Relaxed point defects in YSF (P4/nmm)

Each is one defect in a periodic cell, named by the atoms that it adds and removes. Nearby atoms may have rearranged, and its site needn't be the most stable one. Unless it was free, the lattice is the bulk crystal's, which may come from another functional.

S in place of one Y atom (F16S17Y15, charge -5), loosely relaxed in r2SCAN:
48
Lattice="0 7.553 -6.8224 7.553 0 -6.8224 -7.553 0 -6.8224" pbc="T T T"
S -0.994 6.45 -18.036
S 0.947 4.802 -16.208
Y -0.897 6.548 -15.221
Y -4.731 6.603 -15.151
Y 2.796 6.626 -15.16
Y -0.817 2.677 -14.93
F 1.217 3.386 -14.08
F 0.94 6.557 -13.655
F -2.807 2.82 -13.589
F -0.953 4.679 -13.596
F 2.964 4.758 -13.614
F 4.654 6.439 -13.635
F -2.802 6.576 -13.643
S 0.184 1.695 -12.599
Y -2.364 1.056 -11.992
Y 0.826 4.258 -12.007
Y 4.684 4.747 -12.018
Y -2.916 4.797 -12.023
S -4.74 6.618 -11.295
S -4.715 2.795 -11.232
S 2.974 2.867 -11.212
S -0.924 6.595 -11.228
S 2.834 6.593 -11.187
S -1.3 3.185 -10.775
S 4.624 0.917 -9.382
S -2.76 0.882 -9.221
S 0.907 0.967 -9.166
S 0.996 4.633 -9.225
S 4.74 4.689 -9.157
S -2.981 4.844 -9.192
Y 2.88 2.768 -8.396
Y -4.635 2.851 -8.436
Y -0.982 6.508 -8.435
Y -0.903 2.776 -8.239
F 6.032 0.64 -7.24
F -4.528 0.959 -6.992
F 0.911 6.402 -6.991
F -2.798 2.829 -6.858
F -0.956 4.669 -6.864
F -0.958 0.884 -6.773
F 2.855 0.928 -6.835
F 0.991 2.834 -6.777
F 2.854 4.679 -6.818
Y -2.925 0.948 -5.291
Y 1 0.871 -5.257
Y 0.926 4.802 -5.295
S -0.903 2.781 -4.44
S 0.965 0.91 -2.431

S in place of one Y atom (F16S17Y15, charge -2, atomic moments summing to 0.7 μB), loosely relaxed in r2SCAN:
48
Lattice="0 7.553 -6.8224 7.553 0 -6.8224 -7.553 0 -6.8224" pbc="T T T"
S -0.952 6.598 -18.088
S 0.923 4.741 -16.122
Y -0.95 2.798 -15.205
Y -4.753 6.599 -15.206
Y -0.966 6.584 -15.233
Y 2.82 6.562 -15.224
F 0.897 2.997 -13.878
F -0.989 4.72 -13.69
F -2.832 6.56 -13.69
F 0.927 6.571 -13.678
F 4.692 6.585 -13.665
F 2.81 4.651 -13.594
Y 0.897 4.563 -12.084
Y -2.85 4.7 -12.057
Y 4.789 4.786 -12.133
S 1.736 1.722 -11.646
S -4.756 2.794 -11.254
S 2.806 6.602 -11.25
S -1.1 2.901 -11.212
S -4.649 6.446 -11.211
S -0.96 6.591 -11.235
S 3.059 3.064 -10.922
S -2.809 0.92 -9.3
S 4.655 0.915 -9.265
S 0.915 4.655 -9.264
S 4.688 4.686 -9.266
S 0.961 0.957 -9.179
S -2.858 4.693 -9.163
Y -4.76 2.79 -8.397
Y -0.988 2.817 -8.402
Y -0.93 6.62 -8.335
Y 2.815 2.813 -8.183
F -4.554 0.893 -7.059
F 6.456 0.941 -6.96
F 0.944 6.453 -6.958
F -0.981 0.924 -6.857
F 2.832 0.912 -6.805
F -2.901 2.808 -6.771
F 0.914 2.83 -6.806
F 4.699 2.833 -6.837
F -0.966 4.689 -6.842
F 2.836 4.696 -6.838
Y -2.992 0.897 -5.261
Y 0.902 0.902 -5.277
Y 4.812 0.935 -5.268
Y 0.936 4.809 -5.268
S -0.949 2.804 -4.427
S 0.919 0.918 -2.462

Y in place of one F atom (F15S16Y17, charge +2), loosely relaxed in r2SCAN:
48
Lattice="0 7.553 -6.8224 7.553 0 -6.8224 -7.553 0 -6.8224" pbc="T T T"
S -0.91 6.624 -18.112
S 0.98 4.82 -16.152
Y -1.006 6.51 -15.118
Y 2.925 6.548 -15.119
F 0.941 3.04 -13.888
F -2.766 2.862 -13.705
F -4.635 4.738 -13.707
F -0.994 4.689 -13.706
F 2.922 4.708 -13.701
F -2.828 6.56 -13.706
F 4.792 6.583 -13.699
F 0.952 6.451 -13.585
Y -2.821 4.741 -12.155
Y 4.74 4.717 -12.186
Y 0.947 4.712 -12.126
S 2.717 2.662 -11.464
S -4.824 6.767 -11.44
S -4.684 2.841 -11.311
S -0.928 2.823 -11.296
S -0.917 6.606 -11.289
S 2.867 6.6 -11.319
Y 0.803 0.954 -10.755
S 4.73 4.667 -9.395
S -2.809 4.762 -9.352
S -2.737 0.945 -9.268
S 4.651 0.944 -9.329
S 0.971 4.615 -9.328
Y -4.613 2.903 -8.559
Y 6.591 2.857 -8.562
Y 2.927 6.544 -8.59
Y -0.967 6.581 -8.537
S 0.965 0.941 -8.411
Y -0.999 2.924 -8.303
Y 2.928 2.897 -8.269
F 6.575 0.942 -7.058
F 0.937 6.404 -7.062
F -2.825 2.881 -6.87
F -0.984 4.747 -6.867
F -1.046 0.945 -6.756
F 3.01 0.944 -6.772
F 0.96 2.984 -6.758
Y -6.311 0.946 -6.563
Y 0.96 0.943 -5.355
Y -2.793 0.945 -5.344
Y 4.768 0.946 -5.311
Y 0.951 4.729 -5.3
S -0.923 2.839 -4.47
S 0.993 0.945 -2.419

Y in place of one F atom (F15S16Y17, charge +4), loosely relaxed in r2SCAN:
48
Lattice="0 7.553 -6.8224 7.553 0 -6.8224 -7.553 0 -6.8224" pbc="T T T"
S -1.092 6.541 -17.984
S 0.906 4.872 -16.12
Y -0.865 2.817 -15.137
Y -1.019 6.617 -15.131
Y 2.837 6.634 -15.116
F 2.847 4.69 -13.771
F 1.151 2.657 -13.674
F -0.94 4.715 -13.651
F -6.439 6.769 -13.653
F -2.792 2.868 -13.648
F 0.907 6.57 -13.648
F 4.768 6.569 -13.647
F -3.01 6.786 -13.645
F -0.896 0.937 -13.531
Y 0.961 4.645 -12.166
Y 4.704 4.653 -12.188
Y -2.842 4.79 -12.162
Y 0.566 0.928 -11.566
S -4.717 2.902 -11.45
S 2.835 6.532 -11.46
S 2.845 2.628 -11.362
S -4.73 6.805 -11.357
S -1.086 2.871 -11.184
S -0.79 6.563 -11.183
S 0.883 4.563 -9.315
S 4.765 4.566 -9.296
S -2.764 4.872 -9.315
S -3.026 0.95 -9.12
S 0.873 0.941 -9.013
S 4.797 0.942 -9.017
Y -4.704 3.212 -8.888
Y 2.827 6.224 -8.904
Y -1.011 2.809 -8.289
Y 2.839 2.804 -8.291
Y -0.875 6.627 -8.29
F 2.826 4.754 -6.947
Y -4.722 0.934 -6.834
F 2.836 0.942 -6.826
F -3.006 2.671 -6.838
F 0.909 2.871 -6.826
F -0.941 4.717 -6.828
F -0.983 0.957 -6.705
Y 0.974 0.943 -5.357
Y 4.699 0.945 -5.36
Y 0.969 4.78 -5.365
Y -2.447 0.953 -4.748
S -0.789 2.896 -4.341
S 1.143 0.925 -2.305

Y in place of one F atom (F15S16Y17, charge +3, atomic moments summing to 0.6 μB), loosely relaxed in r2SCAN:
48
Lattice="0 7.553 -6.8224 7.553 0 -6.8224 -7.553 0 -6.8224" pbc="T T T"
S -0.896 6.659 -18.119
S 0.979 4.842 -16.158
Y -1.013 6.522 -15.097
Y 2.927 6.555 -15.092
F 0.941 3.037 -13.915
F -2.76 2.864 -13.702
F -4.633 4.74 -13.721
F -0.996 4.695 -13.704
F 2.922 4.707 -13.72
F -2.852 6.578 -13.705
F 4.793 6.578 -13.694
F 0.952 6.446 -13.583
Y 1.194 0.943 -13.408
Y -2.821 4.735 -12.17
Y 4.735 4.715 -12.192
Y 0.948 4.703 -12.129
S 2.72 2.652 -11.515
S -4.825 6.774 -11.467
S -0.91 2.791 -11.304
S -4.688 2.853 -11.319
S -0.906 6.607 -11.283
S 2.864 6.586 -11.327
Y 0.848 0.957 -10.731
S 4.733 4.668 -9.402
S -2.808 4.768 -9.369
S 4.66 0.943 -9.308
S 0.975 4.588 -9.337
S -2.781 0.947 -9.238
Y 6.586 2.874 -8.565
Y -4.626 2.96 -8.597
Y 2.915 6.489 -8.629
Y -0.976 6.563 -8.531
S 0.963 0.942 -8.382
Y -1.006 2.914 -8.273
Y 2.934 2.889 -8.245
F 0.944 6.401 -7.086
F 6.571 0.938 -7.048
F -2.846 2.87 -6.876
F -0.988 4.748 -6.869
F 3.014 0.944 -6.758
F 0.959 2.991 -6.756
F -1.054 0.945 -6.741
Y 0.974 0.944 -5.366
Y -2.761 0.942 -5.272
Y 4.762 0.948 -5.293
Y 0.958 4.736 -5.304
S -0.912 2.842 -4.463
S 1.021 0.942 -2.406

Y in place of one S atom (F16S15Y17, charge +3), loosely relaxed in r2SCAN:
48
Lattice="0 7.553 -6.8224 7.553 0 -6.8224 -7.553 0 -6.8224" pbc="T T T"
S -0.759 6.79 -17.823
S 0.939 4.692 -16.018
Y -0.9 2.785 -15.27
Y -4.766 6.655 -15.271
Y 3.015 6.415 -15.062
Y -1.146 6.398 -14.991
F 0.938 6.773 -13.96
F 0.948 2.872 -13.673
F -2.752 2.85 -13.528
F -0.967 4.632 -13.534
F 2.844 4.638 -13.523
F -4.698 4.809 -13.528
F -2.915 6.589 -13.535
F 4.799 6.603 -13.529
Y 0.942 0.943 -12.454
Y -2.74 0.937 -11.983
Y 0.94 4.649 -11.988
Y -2.827 4.728 -12.011
Y 4.723 4.728 -12.035
Y -6.613 4.811 -11.985
S -4.734 2.815 -11.314
S -0.931 6.627 -11.306
S 2.821 6.628 -11.313
S -0.77 2.659 -11.042
S 2.655 2.656 -11.006
S -4.896 6.784 -11.041
S 4.719 4.717 -9.283
S -2.853 0.941 -9.192
Y 0.946 0.951 -9.239
S 4.738 0.957 -9.192
S -2.834 4.718 -9.24
S 0.955 4.744 -9.194
Y -4.751 2.797 -8.402
Y -0.91 6.645 -8.406
Y -1.125 3.025 -8.239
Y 3.035 3.044 -8.166
F -0.751 0.937 -7.165
F 2.631 0.947 -7.174
F 0.948 2.657 -7.145
F 6.569 0.942 -6.853
F 0.942 6.572 -6.855
F -4.679 0.948 -6.849
F -2.908 2.842 -6.699
F -0.955 4.807 -6.704
Y 0.938 0.935 -5.351
Y -2.912 0.938 -5.163
S -0.928 2.817 -4.492
S 0.947 0.952 -2.429

Y in place of one S atom (F16S15Y17, charge +5), loosely relaxed in r2SCAN:
48
Lattice="0 7.553 -6.8224 7.553 0 -6.8224 -7.553 0 -6.8224" pbc="T T T"
S -0.739 6.818 -17.901
S 0.95 4.803 -16.004
Y -0.954 2.847 -15.327
Y -4.711 6.597 -15.327
Y -1.121 6.436 -14.894
Y 3.009 6.433 -14.912
F 0.934 6.736 -13.818
F 0.949 2.984 -13.711
F -2.76 2.868 -13.509
F -0.982 4.654 -13.511
F 2.872 4.653 -13.507
F -4.694 4.785 -13.509
F -2.909 6.565 -13.514
F 4.799 6.569 -13.509
Y 0.947 0.95 -12.933
Y -2.832 4.724 -12.003
Y 0.941 4.689 -11.99
Y 4.722 4.721 -11.994
Y -6.605 4.773 -11.975
S -4.745 2.812 -11.271
S 2.818 6.633 -11.274
S -0.924 6.627 -11.249
S 2.639 2.638 -11.085
S -0.755 2.654 -11.081
S -4.899 6.803 -11.08
Y 0.955 0.959 -9.952
S -2.754 0.949 -9.185
S 4.649 0.945 -9.185
S 0.945 4.649 -9.182
S -2.832 4.723 -9.236
S 4.72 4.723 -9.24
Y -4.699 2.858 -8.433
Y -0.962 6.588 -8.428
Y -1.127 3.003 -8.091
Y 3.014 3.006 -8.071
F 0.935 2.637 -7.079
F -0.857 0.931 -6.97
F 2.695 0.932 -7.028
F 6.465 0.944 -6.885
F -4.572 0.952 -6.89
F 0.943 6.466 -6.881
F -2.906 2.878 -6.686
F -0.975 4.79 -6.685
Y 0.939 0.94 -5.298
Y -2.861 0.942 -5.173
Y 4.765 0.949 -5.161
S -0.917 2.819 -4.453
S 0.946 0.947 -2.259

Y in place of one S atom (F16S15Y17, charge +4, atomic moments summing to 0.6 μB), loosely relaxed in r2SCAN:
48
Lattice="0 7.553 -6.8224 7.553 0 -6.8224 -7.553 0 -6.8224" pbc="T T T"
S -0.799 6.754 -18.011
S 0.944 4.85 -16.013
Y -0.985 2.874 -15.302
Y -4.679 6.568 -15.301
Y -1.043 6.51 -14.909
Y 2.933 6.51 -14.921
F 0.945 3.003 -13.754
F 0.943 6.648 -13.616
F -2.795 2.871 -13.54
F -0.983 4.682 -13.538
F 2.872 4.68 -13.533
F -4.686 4.756 -13.539
F -2.874 6.569 -13.54
F 4.765 6.571 -13.536
Y 0.947 0.95 -13.034
Y -2.833 4.721 -12.01
Y 0.938 4.71 -12.014
Y 4.722 4.722 -11.998
S -0.807 2.696 -11.166
S 2.681 2.68 -11.181
S -4.727 2.828 -11.192
S -0.939 6.615 -11.191
S 2.832 6.613 -11.21
S -4.855 6.745 -11.168
Y 0.937 0.933 -10.186
S -2.705 0.945 -9.191
S 4.599 0.945 -9.191
S 0.945 4.6 -9.191
S -2.832 4.722 -9.213
S 4.721 4.721 -9.223
Y -4.669 2.885 -8.423
Y -0.992 6.56 -8.421
Y -1.044 2.933 -8.101
Y 2.933 2.932 -8.097
F -4.552 0.947 -6.932
F 6.444 0.947 -6.931
F 0.946 6.446 -6.929
F -0.913 0.942 -6.794
F 2.797 0.945 -6.799
F 0.945 2.784 -6.807
F -2.874 2.874 -6.711
F -0.979 4.762 -6.713
Y -2.842 0.939 -5.194
Y 0.944 0.945 -5.214
Y 4.733 0.953 -5.195
Y 0.952 4.735 -5.194
S -0.939 2.832 -4.388
S 0.945 0.946 -2.258

Y in place of one S atom (F16S15Y17, charge +6, atomic moments summing to 0.7 μB), loosely relaxed in r2SCAN:
48
Lattice="0 7.553 -6.8224 7.553 0 -6.8224 -7.553 0 -6.8224" pbc="T T T"
S -0.796 6.801 -17.871
S 0.932 4.722 -15.937
Y -0.937 2.852 -15.267
Y -4.73 6.589 -15.281
Y -1.135 6.44 -14.892
Y 3.042 6.457 -14.911
F 0.95 7.3 -14.79
F 0.925 2.958 -13.636
F -2.729 2.895 -13.507
F -4.733 4.733 -13.485
F -0.944 4.688 -13.47
F 2.825 4.688 -13.487
F -2.943 6.549 -13.523
F 4.826 6.543 -13.503
Y 0.957 0.936 -12.853
Y -2.849 4.728 -12
Y 4.723 4.72 -11.983
Y 0.939 4.612 -11.872
Y -6.601 4.831 -11.866
S -0.904 6.597 -11.25
S 2.782 6.596 -11.28
S -4.758 2.834 -11.241
S 2.664 2.64 -11.056
S -0.813 2.621 -10.97
S -4.868 6.798 -11.03
Y 0.96 0.926 -9.864
S 4.651 0.946 -9.17
S -2.734 0.962 -9.184
S -2.822 4.722 -9.224
S 4.722 4.73 -9.243
S 0.955 4.735 -9.141
Y -4.723 2.887 -8.393
Y -0.945 6.583 -8.396
Y -1.142 2.994 -8.063
Y 3.037 2.986 -8.094
F 0.944 2.151 -7.99
F -4.575 0.949 -6.883
F 6.481 0.948 -6.858
F -0.975 0.938 -6.762
F 2.858 0.954 -6.763
F 0.955 6.48 -6.83
F -2.935 2.898 -6.676
F -0.927 4.756 -6.654
Y -2.83 0.942 -5.197
Y 4.701 0.939 -5.224
Y 0.939 0.952 -5.08
S -0.906 2.842 -4.447
S 0.954 0.95 -2.238

One S vacancy (F36S35Y36, charge +2), relaxed in r2SCAN:
107
Lattice="0 11.3296 -6.8224 11.3296 0 -6.8224 -11.3296 0 -6.8224" pbc="T T T"
S -0.85 10.48 -17.971
S 2.738 10.48 -17.971
S -2.85 8.478 -16.064
S 0.944 8.487 -16.056
Y -0.936 6.575 -15.189
Y 2.825 6.575 -15.189
Y -1.057 10.273 -15.162
Y 2.946 10.274 -15.162
Y -4.754 10.392 -15.19
Y 6.643 10.392 -15.19
F 0.944 10.49 -13.879
F 0.944 2.835 -13.679
F -2.856 10.382 -13.65
F 4.745 10.381 -13.65
F -2.797 2.823 -13.619
F -4.709 4.716 -13.644
F -0.935 4.685 -13.618
F 2.825 4.685 -13.618
F -6.615 6.617 -13.643
F -2.828 6.598 -13.644
F 0.944 6.585 -13.644
F 4.716 6.598 -13.643
F -8.505 8.533 -13.618
F -4.732 8.5 -13.644
F -0.944 8.475 -13.649
F 2.832 8.475 -13.649
F 6.621 8.5 -13.644
F -6.644 10.394 -13.618
F 8.532 10.393 -13.619
Y 0.944 0.944 -12.306
Y -2.824 0.943 -12.078
Y -6.593 4.736 -12.085
Y -2.823 4.71 -12.094
Y 0.944 4.711 -12.078
Y 4.711 4.71 -12.094
Y -10.386 8.506 -12.078
Y -6.618 8.506 -12.094
Y -2.848 8.48 -12.085
Y 0.944 8.46 -12.097
Y 4.737 8.48 -12.085
Y 8.506 8.506 -12.094
S -0.931 10.397 -11.315
S 2.819 10.397 -11.315
S -4.71 2.834 -11.224
S 6.599 2.834 -11.224
S -8.495 6.62 -11.223
S -4.721 6.608 -11.225
S -0.946 6.597 -11.223
S 2.835 6.597 -11.223
S 6.609 6.608 -11.224
S 10.383 6.621 -11.222
S -4.731 10.383 -11.224
S 6.62 10.382 -11.223
S -0.85 2.737 -11.149
S 2.739 2.738 -11.149
S -6.622 0.943 -9.26
S -10.385 4.707 -9.258
S 0.944 8.508 -9.258
S -2.842 0.943 -9.235
S 4.73 0.943 -9.235
S -6.62 4.708 -9.24
S -2.85 4.737 -9.242
S 0.944 4.729 -9.234
S 4.739 4.737 -9.242
S 8.509 4.708 -9.239
S -6.591 8.478 -9.242
S -2.821 8.507 -9.24
S 4.709 8.507 -9.239
Y -8.5 2.828 -8.418
Y -4.754 2.824 -8.368
Y 6.642 2.824 -8.368
Y 10.389 2.828 -8.418
Y -4.72 6.608 -8.354
Y -0.936 6.64 -8.367
Y 2.824 6.64 -8.367
Y 6.609 6.608 -8.354
Y -0.941 10.388 -8.417
Y 2.829 10.388 -8.417
Y -1.056 2.942 -8.34
Y 2.945 2.942 -8.34
F 0.944 2.72 -7.063
F -0.857 0.942 -7.044
F 2.747 0.941 -7.044
F -8.493 0.944 -6.856
F 10.382 0.944 -6.856
F 0.944 10.382 -6.855
F -4.743 0.943 -6.823
F 6.632 0.943 -6.823
F -6.644 2.823 -6.797
F -2.855 2.834 -6.828
F 4.744 2.834 -6.828
F -4.731 4.716 -6.821
F -0.943 4.74 -6.827
F 2.831 4.74 -6.827
F -2.827 6.617 -6.821
F 0.944 6.632 -6.821
F -0.936 8.532 -6.796
Y 0.944 0.942 -5.355
Y -6.617 0.943 -5.256
Y -2.865 0.943 -5.279
Y 4.753 0.943 -5.279
Y -2.848 4.736 -5.262
Y 0.944 4.758 -5.273
S -0.93 2.82 -4.494
S 2.818 2.82 -4.494
S -2.819 0.943 -2.438
S 0.944 0.942 -2.448
